Relaxed structures from a DFT study of POF3 adsorbed on Rh(211)

They can include metastable forms and reference structures, such as a clean host or a free molecule. Learned potentials proposed many of the starting structures, and made any amorphous part.

A slab (F3OPRh72), relaxed in rev-vdW-DF2 with the first 36 atoms held:
77
Lattice="10.4379 0 0 -2.0876 10.227 0 0 0 25" pbc="T T F"
Rh 9.394 0.852 6
Rh 7.307 2.557 6
Rh 5.219 4.261 6
Rh 3.131 5.966 6
Rh 1.044 7.67 6
Rh -1.044 9.375 6
Rh 3.479 0 6.778
Rh 1.392 1.704 6.778
Rh -0.696 3.409 6.778
Rh 7.654 5.114 6.778
Rh 5.567 6.818 6.778
Rh 3.479 8.523 6.778
Rh 5.915 0.852 7.556
Rh 3.827 2.557 7.556
Rh 1.74 4.261 7.556
Rh -0.348 5.966 7.556
Rh 8.002 7.67 7.556
Rh 5.915 9.375 7.556
Rh 0 0 8.334
Rh 8.35 1.704 8.334
Rh 6.263 3.409 8.334
Rh 4.175 5.114 8.334
Rh 2.088 6.818 8.334
Rh 0 8.523 8.334
Rh 2.436 0.852 9.112
Rh 0.348 2.557 9.112
Rh 8.698 4.261 9.112
Rh 6.611 5.966 9.112
Rh 4.523 7.67 9.112
Rh 2.436 9.375 9.112
Rh 6.959 0 9.89
Rh 4.871 1.704 9.89
Rh 2.783 3.409 9.89
Rh 0.696 5.114 9.89
Rh -1.392 6.818 9.89
Rh 6.959 8.523 9.89
Rh 1.034 7.656 10.647
Rh 9.378 0.833 10.659
Rh 7.298 2.542 10.65
Rh 5.205 4.245 10.65
Rh 3.118 5.949 10.652
Rh -1.069 9.368 10.681
Rh 1.364 1.677 11.409
Rh 9.72 3.379 11.4
Rh 7.633 5.089 11.393
Rh 5.544 6.793 11.392
Rh 3.458 8.499 11.401
Rh 1.373 10.201 11.392
Rh 5.922 0.854 12.18
Rh 3.831 2.55 12.174
Rh 1.741 4.258 12.174
Rh -0.351 5.961 12.171
Rh 8.001 7.655 12.172
Rh 5.909 9.373 12.168
Rh 6.269 3.392 13.009
Rh 4.186 5.109 13.022
Rh 2.085 6.821 13.024
Rh -0.007 8.516 13.017
Rh 0.031 0.033 13.11
Rh 8.374 1.711 13.114
Rh 2.479 0.852 13.7
Rh 0.383 2.61 13.712
Rh 8.681 4.277 13.692
Rh 6.609 5.957 13.693
Rh 4.501 7.636 13.693
Rh 2.406 9.355 13.698
Rh 4.85 1.668 14.422
Rh 2.788 3.394 14.413
Rh 0.68 5.111 14.411
Rh 9.025 6.768 14.413
Rh 6.875 8.42 14.425
Rh 4.818 10.149 14.411
O 7.787 10.112 15.105
P 8.677 1.068 15.553
F 9.925 2.058 15.979
F 7.634 2.281 16.041
F 8.512 0.354 16.982

A slab (F3OPRh72), relaxed in rev-vdW-DF2 with the first 36 atoms held:
77
Lattice="10.4379 0 0 -2.0876 10.227 0 0 0 25" pbc="T T F"
Rh 9.394 0.852 6
Rh 7.307 2.557 6
Rh 5.219 4.261 6
Rh 3.131 5.966 6
Rh 1.044 7.67 6
Rh -1.044 9.375 6
Rh 3.479 0 6.778
Rh 1.392 1.704 6.778
Rh -0.696 3.409 6.778
Rh 7.654 5.114 6.778
Rh 5.567 6.818 6.778
Rh 3.479 8.523 6.778
Rh 5.915 0.852 7.556
Rh 3.827 2.557 7.556
Rh 1.74 4.261 7.556
Rh -0.348 5.966 7.556
Rh 8.002 7.67 7.556
Rh 5.915 9.375 7.556
Rh 0 0 8.334
Rh 8.35 1.704 8.334
Rh 6.263 3.409 8.334
Rh 4.175 5.114 8.334
Rh 2.088 6.818 8.334
Rh 0 8.523 8.334
Rh 2.436 0.852 9.112
Rh 0.348 2.557 9.112
Rh 8.698 4.261 9.112
Rh 6.611 5.966 9.112
Rh 4.523 7.67 9.112
Rh 2.436 9.375 9.112
Rh 6.959 0 9.89
Rh 4.871 1.704 9.89
Rh 2.783 3.409 9.89
Rh 0.696 5.114 9.89
Rh -1.392 6.818 9.89
Rh 6.959 8.523 9.89
Rh 9.383 0.839 10.657
Rh 7.296 2.543 10.657
Rh 5.208 4.247 10.656
Rh 3.12 5.949 10.656
Rh 1.03 7.656 10.656
Rh -1.055 9.362 10.656
Rh 1.371 1.683 11.395
Rh 9.722 3.384 11.396
Rh 7.637 5.089 11.395
Rh 5.548 6.794 11.393
Rh 3.459 8.497 11.394
Rh 1.372 10.204 11.393
Rh 5.914 0.85 12.175
Rh 3.823 2.558 12.175
Rh 1.726 4.265 12.193
Rh -0.342 5.954 12.192
Rh 8.004 7.666 12.175
Rh 5.913 9.374 12.175
Rh 8.348 1.702 13.045
Rh 6.262 3.407 13.042
Rh 4.173 5.113 13.042
Rh 2.09 6.821 13.033
Rh 0 8.521 13.042
Rh 8.349 10.226 13.042
Rh 2.427 0.836 13.692
Rh 0.34 2.546 13.694
Rh 8.689 4.252 13.694
Rh 6.596 5.954 13.692
Rh 4.515 7.664 13.692
Rh 2.431 9.366 13.691
Rh 4.835 1.658 14.411
Rh 2.758 3.346 14.406
Rh 0.684 5.099 14.446
Rh 8.988 6.781 14.405
Rh 6.92 8.478 14.411
Rh 4.834 10.182 14.415
O 1.051 5.583 16.643
F 3.392 6.6 16.832
F 1.506 8.096 16.817
P 1.896 6.654 17.175
F 1.924 6.705 18.716

A slab (F3OPRh72), relaxed in rev-vdW-DF2 with the first 36 atoms held:
77
Lattice="10.4379 0 0 -2.0876 10.227 0 0 0 25" pbc="T T F"
Rh 9.394 0.852 6
Rh 7.307 2.557 6
Rh 5.219 4.261 6
Rh 3.131 5.966 6
Rh 1.044 7.67 6
Rh -1.044 9.375 6
Rh 3.479 0 6.778
Rh 1.392 1.704 6.778
Rh -0.696 3.409 6.778
Rh 7.654 5.114 6.778
Rh 5.567 6.818 6.778
Rh 3.479 8.523 6.778
Rh 5.915 0.852 7.556
Rh 3.827 2.557 7.556
Rh 1.74 4.261 7.556
Rh -0.348 5.966 7.556
Rh 8.002 7.67 7.556
Rh 5.915 9.375 7.556
Rh 0 0 8.334
Rh 8.35 1.704 8.334
Rh 6.263 3.409 8.334
Rh 4.175 5.114 8.334
Rh 2.088 6.818 8.334
Rh 0 8.523 8.334
Rh 2.436 0.852 9.112
Rh 0.348 2.557 9.112
Rh 8.698 4.261 9.112
Rh 6.611 5.966 9.112
Rh 4.523 7.67 9.112
Rh 2.436 9.375 9.112
Rh 6.959 0 9.89
Rh 4.871 1.704 9.89
Rh 2.783 3.409 9.89
Rh 0.696 5.114 9.89
Rh -1.392 6.818 9.89
Rh 6.959 8.523 9.89
Rh 9.384 0.838 10.657
Rh 7.298 2.541 10.658
Rh 5.214 4.255 10.651
Rh 3.117 5.955 10.658
Rh 1.032 7.658 10.657
Rh -1.053 9.364 10.656
Rh 1.378 1.677 11.411
Rh 9.735 3.382 11.398
Rh 7.638 5.092 11.398
Rh 5.549 6.798 11.398
Rh 3.455 8.51 11.399
Rh 1.368 10.208 11.41
Rh 5.896 0.868 12.201
Rh 3.83 2.56 12.163
Rh 1.759 4.246 12.2
Rh -0.342 5.958 12.182
Rh 8.003 7.671 12.182
Rh 5.906 9.38 12.182
Rh 10.432 -0.001 13.029
Rh 8.348 1.71 13.039
Rh 6.264 3.411 13.032
Rh 4.177 5.115 13.032
Rh 2.094 6.817 13.039
Rh 0.001 8.516 13.028
Rh 0.327 2.553 13.694
Rh 8.692 4.261 13.694
Rh 6.609 5.964 13.698
Rh 4.524 7.664 13.694
Rh 2.436 9.354 13.694
Rh 2.399 0.806 13.792
Rh 0.669 5.078 14.414
Rh 9.02 6.776 14.421
Rh 6.922 8.488 14.421
Rh 4.842 10.193 14.415
Rh 4.856 1.676 14.462
Rh 2.758 3.388 14.462
O 3.545 2.213 15.954
P 2.43 0.835 16.078
F -0.69 9.778 16.242
F 3.469 0.116 17.037
F 1.505 1.7 17.032

A slab (F3OPRh72), relaxed in rev-vdW-DF2 with the first 36 atoms held:
77
Lattice="10.4379 0 0 -2.0876 10.227 0 0 0 25" pbc="T T F"
Rh 9.394 0.852 6
Rh 7.307 2.557 6
Rh 5.219 4.261 6
Rh 3.131 5.966 6
Rh 1.044 7.67 6
Rh -1.044 9.375 6
Rh 3.479 0 6.778
Rh 1.392 1.704 6.778
Rh -0.696 3.409 6.778
Rh 7.654 5.114 6.778
Rh 5.567 6.818 6.778
Rh 3.479 8.523 6.778
Rh 5.915 0.852 7.556
Rh 3.827 2.557 7.556
Rh 1.74 4.261 7.556
Rh -0.348 5.966 7.556
Rh 8.002 7.67 7.556
Rh 5.915 9.375 7.556
Rh 0 0 8.334
Rh 8.35 1.704 8.334
Rh 6.263 3.409 8.334
Rh 4.175 5.114 8.334
Rh 2.088 6.818 8.334
Rh 0 8.523 8.334
Rh 2.436 0.852 9.112
Rh 0.348 2.557 9.112
Rh 8.698 4.261 9.112
Rh 6.611 5.966 9.112
Rh 4.523 7.67 9.112
Rh 2.436 9.375 9.112
Rh 6.959 0 9.89
Rh 4.871 1.704 9.89
Rh 2.783 3.409 9.89
Rh 0.696 5.114 9.89
Rh -1.392 6.818 9.89
Rh 6.959 8.523 9.89
Rh 9.383 0.839 10.657
Rh 7.296 2.543 10.656
Rh 5.208 4.244 10.656
Rh 3.117 5.952 10.656
Rh 1.032 7.657 10.656
Rh -1.055 9.362 10.657
Rh 1.371 1.68 11.396
Rh 9.725 3.385 11.395
Rh 7.636 5.09 11.393
Rh 5.546 6.793 11.394
Rh 3.46 8.499 11.393
Rh 1.371 10.205 11.395
Rh 5.911 0.853 12.175
Rh 3.814 2.56 12.192
Rh 1.746 4.249 12.192
Rh -0.346 5.962 12.175
Rh 8 7.669 12.175
Rh 5.914 9.372 12.175
Rh 8.349 1.703 13.042
Rh 6.261 3.408 13.042
Rh 4.178 5.116 13.034
Rh 2.087 6.816 13.042
Rh -0.002 8.521 13.042
Rh 8.348 10.225 13.045
Rh 2.428 0.841 13.694
Rh 0.339 2.547 13.694
Rh 8.684 4.25 13.692
Rh 6.603 5.959 13.692
Rh 4.518 7.661 13.692
Rh 2.427 9.358 13.692
Rh 4.846 1.64 14.406
Rh 2.771 3.394 14.446
Rh 0.638 5.076 14.406
Rh 9.008 6.774 14.411
Rh 6.922 8.478 14.415
Rh 4.835 10.18 14.411
O 3.157 3.861 16.644
F 5.525 4.816 16.823
F 3.677 6.359 16.829
P 4.033 4.906 17.175
F 4.072 4.946 18.717

A slab (F3OPRh72), relaxed in rev-vdW-DF2 with the first 36 atoms held:
77
Lattice="10.4379 0 0 -2.0876 10.227 0 0 0 25" pbc="T T F"
Rh 9.394 0.852 6
Rh 7.307 2.557 6
Rh 5.219 4.261 6
Rh 3.131 5.966 6
Rh 1.044 7.67 6
Rh -1.044 9.375 6
Rh 3.479 0 6.778
Rh 1.392 1.704 6.778
Rh -0.696 3.409 6.778
Rh 7.654 5.114 6.778
Rh 5.567 6.818 6.778
Rh 3.479 8.523 6.778
Rh 5.915 0.852 7.556
Rh 3.827 2.557 7.556
Rh 1.74 4.261 7.556
Rh -0.348 5.966 7.556
Rh 8.002 7.67 7.556
Rh 5.915 9.375 7.556
Rh 0 0 8.334
Rh 8.35 1.704 8.334
Rh 6.263 3.409 8.334
Rh 4.175 5.114 8.334
Rh 2.088 6.818 8.334
Rh 0 8.523 8.334
Rh 2.436 0.852 9.112
Rh 0.348 2.557 9.112
Rh 8.698 4.261 9.112
Rh 6.611 5.966 9.112
Rh 4.523 7.67 9.112
Rh 2.436 9.375 9.112
Rh 6.959 0 9.89
Rh 4.871 1.704 9.89
Rh 2.783 3.409 9.89
Rh 0.696 5.114 9.89
Rh -1.392 6.818 9.89
Rh 6.959 8.523 9.89
Rh 5.22 4.244 10.643
Rh 3.125 5.959 10.635
Rh 1.027 7.659 10.64
Rh 9.393 0.845 10.65
Rh 7.303 2.543 10.655
Rh -1.061 9.365 10.651
Rh 1.39 1.667 11.437
Rh 9.727 3.385 11.394
Rh 7.641 5.094 11.395
Rh 5.544 6.795 11.406
Rh 3.446 8.51 11.436
Rh 1.371 10.205 11.403
Rh 5.924 0.85 12.171
Rh 3.821 2.566 12.175
Rh 1.74 4.262 12.174
Rh -0.344 5.954 12.181
Rh 7.993 7.67 12.177
Rh 5.888 9.34 12.196
Rh 8.35 1.7 13.044
Rh 4.205 5.08 12.967
Rh 2.05 6.835 12.967
Rh -0.022 8.518 13.008
Rh 8.339 10.223 13.047
Rh 6.263 3.38 13.052
Rh 2.403 0.892 13.714
Rh 0.324 2.55 13.697
Rh 8.721 4.254 13.696
Rh 6.618 5.939 13.693
Rh 2.436 9.358 13.7
Rh 4.46 7.574 13.863
Rh 4.884 1.713 14.411
Rh 9.008 6.78 14.414
Rh 6.935 8.468 14.421
Rh 4.866 10.181 14.419
Rh 2.801 3.445 14.456
Rh 0.678 5.146 14.46
F 3.599 0.303 15.525
O 2.538 5.25 15.638
P 3.569 6.456 15.585
F 4.697 5.904 16.559
F 2.876 7.456 16.603
